Relaxed structures from a DFT study of acetylacetone (enol) adsorbed on β-Si3N4(0001) with 6.0 OH and 6.0 NH per nm²

They can include metastable forms and reference structures, such as a clean host or a free molecule. Learned potentials proposed many of the starting structures, and made any amorphous part.

A slab (C5H44N60O11Si45), relaxed in r2SCAN+rVV10 with the first 60 atoms held:
165
Lattice="13.1581 0 0 -6.5791 11.3953 0 0 0 29" pbc="T T F"
H 10.907 0.976 5
H 6.859 1.361 5
H 1.971 1.461 5
H 4.328 4.775 5
H 0.28 5.159 5
H 8.55 5.26 5
H -2.251 8.573 5
H 6.859 8.957 5
H 1.971 9.058 5
H 4.546 1.866 5.36
H -0.657 2.727 5.36
H 9.268 3.005 5.359
H -2.033 5.664 5.36
H 5.922 6.525 5.36
H 2.689 6.803 5.359
H 4.546 9.463 5.36
H -0.657 10.323 5.36
H -3.89 10.602 5.359
N 8.772 0 6.197
Si 10.487 0.212 6.197
Si 7.731 1.379 6.197
Si 1.52 2.207 6.197
N -0.203 2.392 6.197
N 4.609 2.426 6.197
N 8.752 2.779 6.197
N 2.193 3.798 6.197
Si 3.908 4.011 6.197
Si 1.152 5.177 6.197
Si 8.099 6.006 6.197
N -1.97 6.225 6.197
N 6.376 6.191 6.197
N 2.173 6.577 6.197
N -4.386 7.597 6.197
Si -2.672 7.809 6.197
Si 7.731 8.975 6.197
Si 1.52 9.804 6.197
N -0.203 9.989 6.197
N 4.609 10.023 6.197
N -4.406 10.375 6.197
N 4.386 0 7.649
N 10.985 1.02 7.649
N 1.97 1.372 7.649
N 6.782 1.406 7.649
Si 5.059 1.591 7.649
Si -1.152 2.42 7.649
Si 9.251 3.586 7.649
N -2.193 3.799 7.649
N 4.406 4.818 7.649
N 0.203 5.205 7.649
N 8.549 5.171 7.649
Si -1.52 5.389 7.649
Si 5.427 6.218 7.649
Si 2.672 7.384 7.649
N 4.386 7.597 7.649
N -2.173 8.617 7.649
N 1.97 8.969 7.649
N 6.782 9.003 7.649
Si 5.059 9.188 7.649
Si -1.152 10.017 7.649
Si -3.908 11.183 7.649
N 8.769 -0.001 9.118
Si 10.49 0.201 9.097
Si 7.739 1.39 9.098
Si 1.503 2.21 9.095
N -0.221 2.399 9.1
N 4.609 2.407 9.099
N 8.763 2.792 9.099
N 2.193 3.799 9.123
Si 3.914 3.998 9.099
Si 1.163 5.193 9.099
Si 8.085 6.007 9.097
N -1.962 6.207 9.102
N 6.36 6.193 9.099
N 2.189 6.591 9.102
N -4.382 7.593 9.113
Si -2.663 7.795 9.096
Si 7.74 8.98 9.099
Si 1.505 9.805 9.101
N -0.222 9.997 9.099
N 4.618 10.01 9.1
N -4.396 10.386 9.102
N 10.969 1.017 10.539
N 1.94 1.375 10.545
N 6.793 1.43 10.548
N 8.523 5.172 10.547
N -2.157 8.592 10.547
N 6.804 8.998 10.55
Si 5.073 1.584 10.561
Si -1.17 2.407 10.561
Si 9.244 3.603 10.563
N 4.419 4.795 10.551
N 0.224 5.229 10.553
Si -1.497 5.386 10.565
Si 5.417 6.209 10.563
Si 2.673 7.411 10.565
N 1.94 8.973 10.553
Si 5.085 9.194 10.569
Si -1.161 10.005 10.563
Si -3.925 11.196 10.568
N -2.193 3.803 10.665
N 4.392 7.601 10.659
N -2.202 11.392 10.67
N 4.582 10.084 11.93
Si 10.463 0.229 12.009
Si 7.724 1.363 12.017
Si 1.535 2.222 12.006
N -0.167 2.42 11.965
N 4.562 2.442 11.968
N 8.75 2.741 11.973
Si 3.893 4.022 12.015
Si 1.158 5.164 12.017
Si 8.119 6.015 12.011
N -1.996 6.243 11.978
N 6.414 6.215 11.972
N 2.187 6.534 11.969
Si -2.683 7.816 12.007
Si 7.715 8.942 12.025
Si 1.548 9.814 12.027
N -0.165 10.02 11.969
N -4.42 10.33 11.988
N 8.764 0.009 12.147
N -4.374 7.591 12.119
N 2.195 3.801 12.154
H 4.083 1.821 12.619
H 9.525 2.632 12.627
H -0.476 3.114 12.645
H -2.478 5.622 12.629
H 2.953 6.457 12.636
H 6.106 6.924 12.638
H -3.625 10.216 12.617
H -0.463 10.745 12.622
H 4.544 9.531 12.778
H 1.878 0.433 13.195
H 11.817 1.438 13.229
H 6.001 1.965 13.215
H 8.464 4.236 13.234
H 5.27 5.2 13.236
H -0.554 5.758 13.239
H -1.317 9.025 13.21
O 10.907 1.11 13.311
O 6.734 1.335 13.316
O 2.085 1.38 13.293
O 4.357 4.879 13.326
O 0.186 5.134 13.331
O 8.644 5.188 13.319
H 1.847 8.035 13.254
O -2.228 8.696 13.312
O 6.722 8.827 13.302
O 2.021 8.984 13.344
H 6.679 9.556 13.973
H -0.345 0.855 15.077
O 6.762 10.792 15.051
H -3.914 9.487 15.155
O -0.219 1.838 15.297
H 1.58 3.792 15.46
C -5.376 10.895 15.802
C 0.877 1.894 16.017
C -4.534 9.682 16.038
H 7.988 8.807 16.174
C 1.57 0.749 16.355
C 1.305 3.264 16.378
H 0.472 3.814 16.819
H -3.871 9.805 16.892
H 2.458 0.828 16.963
H 2.154 3.256 17.058

A slab (C5H44N60O11Si45), relaxed in r2SCAN+rVV10 with the first 60 atoms held:
165
Lattice="13.1581 0 0 -6.5791 11.3953 0 0 0 29" pbc="T T F"
H 10.907 0.976 5
H 6.859 1.361 5
H 1.971 1.461 5
H 4.328 4.775 5
H 0.28 5.159 5
H 8.55 5.26 5
H -2.251 8.573 5
H 6.859 8.957 5
H 1.971 9.058 5
H 4.546 1.866 5.36
H -0.657 2.727 5.36
H 9.268 3.005 5.359
H -2.033 5.664 5.36
H 5.922 6.525 5.36
H 2.689 6.803 5.359
H 4.546 9.463 5.36
H -0.657 10.323 5.36
H -3.89 10.602 5.359
N 8.772 0 6.197
Si 10.487 0.212 6.197
Si 7.731 1.379 6.197
Si 1.52 2.207 6.197
N -0.203 2.392 6.197
N 4.609 2.426 6.197
N 8.752 2.779 6.197
N 2.193 3.798 6.197
Si 3.908 4.011 6.197
Si 1.152 5.177 6.197
Si 8.099 6.006 6.197
N -1.97 6.225 6.197
N 6.376 6.191 6.197
N 2.173 6.577 6.197
N -4.386 7.597 6.197
Si -2.672 7.809 6.197
Si 7.731 8.975 6.197
Si 1.52 9.804 6.197
N -0.203 9.989 6.197
N 4.609 10.023 6.197
N -4.406 10.375 6.197
N 4.386 0 7.649
N 10.985 1.02 7.649
N 1.97 1.372 7.649
N 6.782 1.406 7.649
Si 5.059 1.591 7.649
Si -1.152 2.42 7.649
Si 9.251 3.586 7.649
N -2.193 3.799 7.649
N 4.406 4.818 7.649
N 0.203 5.205 7.649
N 8.549 5.171 7.649
Si -1.52 5.389 7.649
Si 5.427 6.218 7.649
Si 2.672 7.384 7.649
N 4.386 7.597 7.649
N -2.173 8.617 7.649
N 1.97 8.969 7.649
N 6.782 9.003 7.649
Si 5.059 9.188 7.649
Si -1.152 10.017 7.649
Si -3.908 11.183 7.649
N 8.769 -0.001 9.118
Si 10.489 0.201 9.097
Si 7.738 1.39 9.098
Si 1.503 2.21 9.095
N -0.221 2.4 9.1
N 4.609 2.407 9.099
N 8.762 2.792 9.099
N 2.193 3.799 9.123
Si 3.914 3.998 9.099
Si 1.163 5.193 9.099
Si 8.085 6.007 9.097
N -1.962 6.207 9.102
N 6.36 6.193 9.099
N 2.189 6.591 9.102
N -4.381 7.593 9.113
Si -2.664 7.795 9.096
Si 7.74 8.98 9.099
Si 1.505 9.806 9.101
N -0.222 9.998 9.099
N 4.618 10.01 9.1
N -4.396 10.386 9.102
N 10.968 1.018 10.539
N 1.94 1.375 10.545
N 6.793 1.43 10.548
N 8.523 5.172 10.547
N -2.157 8.592 10.547
Si 5.073 1.584 10.561
Si -1.17 2.407 10.56
Si 9.244 3.603 10.563
N 4.419 4.795 10.55
N 0.224 5.229 10.553
Si -1.497 5.387 10.565
Si 5.417 6.21 10.563
Si 2.673 7.411 10.565
N 1.94 8.973 10.552
N 6.804 8.998 10.55
Si 5.085 9.194 10.569
Si -1.161 10.005 10.563
Si -3.925 11.196 10.568
N -2.194 3.803 10.665
N 4.392 7.601 10.659
N -2.202 11.392 10.67
N 4.582 10.085 11.93
Si 10.463 0.229 12.009
Si 7.724 1.363 12.017
Si 1.535 2.223 12.005
N -0.167 2.421 11.965
N 4.562 2.442 11.968
N 8.749 2.741 11.973
Si 3.893 4.022 12.015
Si 1.158 5.165 12.016
Si 8.119 6.016 12.011
N -1.996 6.243 11.978
N 6.414 6.216 11.972
N 2.187 6.535 11.969
Si -2.683 7.816 12.007
Si 7.716 8.943 12.025
Si 1.548 9.814 12.026
N -0.165 10.02 11.969
N -4.42 10.33 11.988
N 8.763 0.009 12.146
N -4.373 7.592 12.12
N 2.194 3.802 12.154
H 4.083 1.821 12.62
H 9.525 2.632 12.627
H -0.476 3.115 12.645
H -2.478 5.623 12.629
H 2.953 6.457 12.636
H 6.106 6.924 12.639
H -3.625 10.217 12.618
H -0.463 10.745 12.621
H 4.545 9.533 12.778
H 1.876 0.435 13.199
H 11.815 1.44 13.229
H 6.001 1.965 13.215
H 8.464 4.237 13.234
H 5.271 5.2 13.236
H -0.555 5.758 13.238
H -1.316 9.025 13.209
O 10.906 1.111 13.311
O 6.734 1.335 13.316
O 2.085 1.382 13.294
O 4.357 4.879 13.326
O 0.186 5.134 13.331
O 8.644 5.188 13.319
H 1.847 8.035 13.254
O -2.228 8.696 13.312
O 6.723 8.829 13.303
O 2.021 8.985 13.345
H 6.683 9.557 13.975
H -0.355 0.852 15.076
O 6.766 10.795 15.053
H -3.889 9.523 15.159
O -0.238 1.837 15.295
H 1.532 3.813 15.454
C -5.373 10.91 15.803
C 0.858 1.905 16.014
C -4.518 9.705 16.038
H 8.014 8.821 16.164
C 1.561 0.767 16.354
C 1.272 3.28 16.373
H 0.434 3.818 16.821
H -3.863 9.831 16.897
H 2.449 0.856 16.962
H 2.124 3.282 17.047

A slab (C5H44N60O11Si45), relaxed in r2SCAN+rVV10 with the first 60 atoms held:
165
Lattice="13.1581 0 0 -6.5791 11.3953 0 0 0 29" pbc="T T F"
H 10.907 0.976 5
H 6.859 1.361 5
H 1.971 1.461 5
H 4.328 4.775 5
H 0.28 5.159 5
H 8.55 5.26 5
H -2.251 8.573 5
H 6.859 8.957 5
H 1.971 9.058 5
H 4.546 1.866 5.36
H -0.657 2.727 5.36
H 9.268 3.005 5.359
H -2.033 5.664 5.36
H 5.922 6.525 5.36
H 2.689 6.803 5.359
H 4.546 9.463 5.36
H -0.657 10.323 5.36
H -3.89 10.602 5.359
N 8.772 0 6.197
Si 10.487 0.212 6.197
Si 7.731 1.379 6.197
Si 1.52 2.207 6.197
N -0.203 2.392 6.197
N 4.609 2.426 6.197
N 8.752 2.779 6.197
N 2.193 3.798 6.197
Si 3.908 4.011 6.197
Si 1.152 5.177 6.197
Si 8.099 6.006 6.197
N -1.97 6.225 6.197
N 6.376 6.191 6.197
N 2.173 6.577 6.197
N -4.386 7.597 6.197
Si -2.672 7.809 6.197
Si 7.731 8.975 6.197
Si 1.52 9.804 6.197
N -0.203 9.989 6.197
N 4.609 10.023 6.197
N -4.406 10.375 6.197
N 4.386 0 7.649
N 10.985 1.02 7.649
N 1.97 1.372 7.649
N 6.782 1.406 7.649
Si 5.059 1.591 7.649
Si -1.152 2.42 7.649
Si 9.251 3.586 7.649
N -2.193 3.799 7.649
N 4.406 4.818 7.649
N 0.203 5.205 7.649
N 8.549 5.171 7.649
Si -1.52 5.389 7.649
Si 5.427 6.218 7.649
Si 2.672 7.384 7.649
N 4.386 7.597 7.649
N -2.173 8.617 7.649
N 1.97 8.969 7.649
N 6.782 9.003 7.649
Si 5.059 9.188 7.649
Si -1.152 10.017 7.649
Si -3.908 11.183 7.649
N 8.771 -0.001 9.12
Si 10.492 0.198 9.098
Si 7.74 1.39 9.098
Si 1.503 2.21 9.097
N -0.222 2.398 9.1
N 4.613 2.409 9.1
N 8.764 2.792 9.099
N 2.193 3.799 9.12
Si 3.913 3.998 9.098
Si 1.162 5.191 9.098
Si 8.084 6.007 9.098
N -1.964 6.207 9.1
N 6.358 6.194 9.101
N 2.189 6.59 9.102
N -4.385 7.595 9.114
Si -2.665 7.795 9.096
Si 7.74 8.984 9.1
Si 1.505 9.806 9.098
N -0.221 9.996 9.098
N 4.617 10.007 9.102
N -4.394 10.387 9.1
N 10.98 1.006 10.545
N 1.941 1.375 10.549
N 6.798 1.429 10.55
N 8.523 5.174 10.547
N -2.16 8.591 10.546
N 1.942 8.972 10.549
Si 5.077 1.586 10.561
Si -1.169 2.405 10.562
Si 9.243 3.605 10.562
N 4.415 4.794 10.552
N 0.222 5.229 10.55
Si -1.499 5.386 10.564
Si 5.418 6.205 10.569
Si 2.672 7.406 10.565
N 6.804 9.014 10.553
Si 5.083 9.19 10.572
Si -1.165 10.004 10.559
Si -3.918 11.2 10.563
N 4.382 0 10.661
N -2.194 3.801 10.663
N 4.39 7.599 10.666
N 4.584 10.069 11.95
Si 10.47 0.226 12.016
Si 7.73 1.361 12.016
Si 1.532 2.217 12.013
N -0.17 2.417 11.967
N 4.568 2.441 11.97
N 8.754 2.737 11.97
Si 3.89 4.016 12.012
Si 1.155 5.159 12.015
Si 8.117 6.016 12.015
N -2.002 6.242 11.973
N 6.414 6.207 11.973
N 2.182 6.533 11.971
Si -2.684 7.818 12.011
Si 7.733 8.953 12.02
Si 1.539 9.815 12.014
N -0.167 10.025 11.961
N -4.406 10.335 11.975
N 2.191 3.796 12.139
N -4.378 7.594 12.125
N 8.769 0.003 12.155
H 4.094 1.82 12.626
H 9.529 2.637 12.625
H -0.48 3.124 12.633
H -2.481 5.623 12.628
H 2.952 6.448 12.635
H -3.631 10.235 12.631
H -0.472 10.74 12.621
H 6.092 6.882 12.666
H 4.331 9.489 12.747
H 1.878 0.437 13.232
H 6.016 1.959 13.236
H 8.459 4.239 13.241
H -0.556 5.757 13.236
H 1.842 8.026 13.239
H -1.31 9.009 13.222
O 10.902 1.118 13.316
O 6.749 1.327 13.323
O 2.057 1.388 13.319
H 11.832 1.391 13.273
O 4.304 4.864 13.341
O 0.179 5.126 13.324
O 8.653 5.188 13.317
O -2.224 8.692 13.312
O 2.011 8.978 13.329
H 5.208 5.206 13.363
O 6.817 8.856 13.358
H 6.2 9.556 13.605
H 5.176 8.063 14.926
O 4.728 9.54 14.941
O 5.034 7.08 15.156
H 2.254 10.892 15.171
H 3.328 5.088 15.579
C 3.722 9.477 15.696
C 3.968 7.068 15.936
H 10.213 0.183 16.013
C 2.958 10.726 15.991
C 3.3 8.23 16.242
C 3.575 5.727 16.43
H 4.423 5.261 16.937
H 2.434 8.188 16.886
H 2.392 10.652 16.918
H 2.728 5.785 17.108

A slab (C5H44N60O11Si45), relaxed in r2SCAN+rVV10 with the first 60 atoms held:
165
Lattice="13.1581 0 0 -6.5791 11.3953 0 0 0 29" pbc="T T F"
H 10.907 0.976 5
H 6.859 1.361 5
H 1.971 1.461 5
H 4.328 4.775 5
H 0.28 5.159 5
H 8.55 5.26 5
H -2.251 8.573 5
H 6.859 8.957 5
H 1.971 9.058 5
H 4.546 1.866 5.36
H -0.657 2.727 5.36
H 9.268 3.005 5.359
H -2.033 5.664 5.36
H 5.922 6.525 5.36
H 2.689 6.803 5.359
H 4.546 9.463 5.36
H -0.657 10.323 5.36
H -3.89 10.602 5.359
N 8.772 0 6.197
Si 10.487 0.212 6.197
Si 7.731 1.379 6.197
Si 1.52 2.207 6.197
N -0.203 2.392 6.197
N 4.609 2.426 6.197
N 8.752 2.779 6.197
N 2.193 3.798 6.197
Si 3.908 4.011 6.197
Si 1.152 5.177 6.197
Si 8.099 6.006 6.197
N -1.97 6.225 6.197
N 6.376 6.191 6.197
N 2.173 6.577 6.197
N -4.386 7.597 6.197
Si -2.672 7.809 6.197
Si 7.731 8.975 6.197
Si 1.52 9.804 6.197
N -0.203 9.989 6.197
N 4.609 10.023 6.197
N -4.406 10.375 6.197
N 4.386 0 7.649
N 10.985 1.02 7.649
N 1.97 1.372 7.649
N 6.782 1.406 7.649
Si 5.059 1.591 7.649
Si -1.152 2.42 7.649
Si 9.251 3.586 7.649
N -2.193 3.799 7.649
N 4.406 4.818 7.649
N 0.203 5.205 7.649
N 8.549 5.171 7.649
Si -1.52 5.389 7.649
Si 5.427 6.218 7.649
Si 2.672 7.384 7.649
N 4.386 7.597 7.649
N -2.173 8.617 7.649
N 1.97 8.969 7.649
N 6.782 9.003 7.649
Si 5.059 9.188 7.649
Si -1.152 10.017 7.649
Si -3.908 11.183 7.649
N 8.773 0 9.122
Si 10.493 0.199 9.098
Si 7.741 1.392 9.099
Si 1.504 2.209 9.097
N -0.222 2.398 9.101
N 4.615 2.408 9.101
N 8.765 2.794 9.102
N 2.193 3.798 9.117
Si 3.914 3.995 9.097
Si 1.159 5.187 9.099
Si 8.086 6.01 9.098
N -1.963 6.207 9.103
N 6.359 6.198 9.098
N 2.184 6.589 9.1
N -4.386 7.599 9.117
Si -2.665 7.795 9.099
Si 7.74 8.988 9.097
Si 1.504 9.807 9.098
N -0.221 9.993 9.1
N 4.612 10.006 9.098
N -4.393 10.389 9.1
N 10.998 0.995 10.549
N 1.944 1.375 10.547
N 6.801 1.418 10.549
N 4.42 4.793 10.546
N 8.524 5.181 10.55
N -2.166 8.594 10.549
N 6.798 9.029 10.547
Si 5.082 1.585 10.563
Si -1.167 2.409 10.565
Si 9.242 3.609 10.57
N 0.221 5.222 10.553
Si -1.502 5.39 10.573
Si 5.414 6.206 10.558
Si 2.663 7.404 10.562
N 1.942 8.974 10.551
Si 5.077 9.183 10.559
Si -1.165 10 10.563
Si -3.913 11.201 10.563
N 4.386 -0.001 10.664
N -2.194 3.801 10.666
N 4.383 7.596 10.658
Si 10.473 0.223 12.015
Si 7.733 1.361 12.018
Si 1.539 2.22 12.011
N -0.166 2.418 11.97
N 4.578 2.443 11.971
N 8.741 2.736 11.959
Si 3.898 4.018 12.01
Si 1.156 5.157 12.014
Si 8.113 6.025 12.013
N 6.408 6.224 11.964
N -2.002 6.254 11.97
N 2.175 6.537 11.974
Si -2.687 7.818 12.02
Si 7.73 8.962 12.014
Si 1.536 9.816 12.017
N -0.166 10.017 11.969
N 4.561 10.036 11.963
N -4.403 10.339 11.973
N 2.203 3.797 12.124
N -4.387 7.606 12.136
N 8.775 0 12.158
H 4.11 1.824 12.632
H -0.469 3.131 12.634
H 2.952 6.434 12.627
H 6.105 6.941 12.624
H 4.092 9.414 12.622
H -3.628 10.233 12.627
H -0.474 10.729 12.63
H 9.43 2.747 12.709
H -2.357 5.648 12.708
H 1.879 0.443 13.238
H 11.871 1.393 13.223
H 5.263 5.213 13.231
H 1.875 8.029 13.227
H 6.011 9.561 13.223
O 10.964 1.06 13.325
O 6.755 1.309 13.327
O 2.06 1.394 13.321
H 6.034 1.956 13.262
O 4.35 4.89 13.315
O 8.604 5.229 13.343
O -2.243 8.703 13.319
O 6.743 8.928 13.315
H -1.32 8.996 13.255
O 2.055 8.98 13.322
H 8.326 4.306 13.402
O 0.247 5.039 13.355
H -0.493 5.632 13.532
H 9.985 4.129 14.891
O 9.423 3.27 15.012
O -1.937 4.954 15.084
H 9.239 0.682 15.275
C 10.131 2.514 15.826
H 0.817 4.217 15.827
C -1.301 4.221 15.889
C 9.498 1.224 16.186
C 11.347 2.953 16.294
H 0.112 5.76 16.315
C 0.022 4.68 16.417
H 8.566 1.416 16.724
H 10.155 0.615 16.802
H -1.246 2.335 16.976
H 0.158 4.383 17.457
